Relaxed structures: Hg0.6875Zn0.1875Cd0.125Te/Hg0.375Cd0.625S0.25Te0.75 on CdTe(110)

Each layer is strained to the substrate's lattice, and an alloy is one quasirandom cell.

A superlattice of the two layers (Cd24Hg34S8Te56Zn6), relaxed in r2SCAN:
128
Lattice="9.232 0 0 0 13.056 0 0 0 35.6274" pbc="T T T"
Hg 0.016 6.631 0.964
Te 6.847 11.523 1.035
Te 2.407 5.056 1.054
Te 6.812 5.121 1.058
Zn 4.598 13 1.078
Zn 4.587 6.614 1.153
Te 2.414 11.385 1.167
Hg 0.069 12.984 1.179
Te 4.595 1.558 3.197
Hg 6.872 3.271 3.22
Te 0.103 8.336 3.238
Cd 2.34 3.3 3.268
Te 4.487 8.203 3.28
Zn 2.338 9.823 3.312
Hg 6.861 9.782 3.267
Te 0.002 1.708 3.354
Te 6.919 4.919 5.543
Hg 0.012 6.57 5.473
Te 2.316 11.342 5.494
Te 2.317 4.902 5.584
Cd 4.609 6.544 5.573
Te 6.917 11.426 5.575
Hg 0.025 13.025 5.595
Hg 4.596 13.044 5.561
Te 9.22 8.206 7.809
Te 4.602 1.545 7.939
Te 9.225 1.678 7.858
Hg 2.339 3.264 7.901
Hg 6.871 3.289 7.883
Te 4.614 8.1 7.93
Hg 2.335 9.79 7.876
Hg 6.882 9.797 7.888
Te 2.415 5.047 10.106
Te 6.802 5.081 10.103
Hg 0.004 6.579 10.126
Zn 4.589 6.594 10.1
Te 6.813 11.553 10.102
Hg 0.023 13.021 10.106
Zn 4.592 13.033 10.096
Te 2.411 11.46 10.179
Te 4.608 1.579 12.216
Te 4.499 8.214 12.213
Te 9.223 1.719 12.322
Cd 2.344 3.28 12.312
Hg 6.868 3.302 12.315
Zn 2.34 9.814 12.282
Hg 6.876 9.796 12.334
Te 0.104 8.333 12.362
Cd 4.612 6.578 14.521
Te 2.328 11.351 14.455
Hg 0.028 13.01 14.531
Te 2.331 4.918 14.607
Te 6.926 4.954 14.617
Hg 0.03 6.577 14.618
Hg 4.606 13.053 14.572
Te 6.922 11.426 14.651
Te 0.024 1.647 16.816
Te 4.61 8.174 16.839
Hg 2.317 9.846 16.847
Te 4.607 1.628 16.896
Hg 2.313 3.316 16.945
Hg 6.933 3.266 16.92
Te 0.025 8.173 16.976
Hg 6.931 9.775 16.957
Hg 0.009 0.008 19.082
Cd 4.628 6.539 19.13
Te 2.296 4.939 19.247
Te 6.944 4.934 19.231
Te 2.293 11.381 19.203
Hg 4.636 13.012 19.195
Hg 9.221 6.624 19.349
Te 6.967 11.392 19.263
Te 9.17 1.647 21.403
Te 4.671 8.199 21.4
Cd 2.12 9.524 21.402
Te 4.692 1.629 21.498
Cd 2.312 3.163 21.474
S 9.166 8.152 21.54
Cd 6.939 3.395 21.606
Cd 7.102 9.731 21.57
Cd 4.796 6.362 23.549
Te 2.284 11.364 23.541
Te 2.266 5.033 23.584
S 6.997 5.008 23.624
S 6.981 11.302 23.619
Cd 4.833 12.754 23.602
Hg 9.084 12.853 23.551
Cd 9.09 6.627 23.655
Te 4.677 1.616 25.729
Te 9.188 1.664 25.697
Cd 2.322 3.219 25.738
Cd 6.929 3.39 25.653
Te 4.632 8.171 25.716
Hg 2.121 9.61 25.735
S 9.175 8.148 25.764
Hg 7.033 9.696 25.752
Hg 0.029 0.007 27.964
Te 2.277 4.967 27.989
Te 6.946 4.987 27.998
Cd 4.615 6.573 28.02
Hg 9.219 6.684 27.964
Te 2.268 11.321 28.009
Te 6.99 11.365 28.014
Hg 4.626 12.962 28.009
Cd 2.3 3.21 30.228
S 9.164 8.142 30.222
Cd 2.096 9.549 30.246
Te 4.668 1.627 30.282
Te 9.177 1.651 30.253
Cd 6.934 3.385 30.337
Te 4.654 8.221 30.288
Cd 7.107 9.726 30.326
Cd 9.071 6.62 32.337
Te 2.254 5.021 32.38
S 6.981 4.983 32.373
Cd 4.786 6.341 32.393
S 6.973 11.31 32.367
Te 2.264 11.37 32.395
Cd 4.819 12.753 32.39
Hg 9.067 12.881 32.431
Cd 6.879 3.395 34.43
S 9.155 8.174 34.421
Cd 2.341 3.183 34.517
Hg 7.022 9.706 34.502
Te 4.665 1.54 34.58
Te 9.165 1.694 34.566
Te 4.641 8.1 34.618
Hg 2.152 9.553 34.551
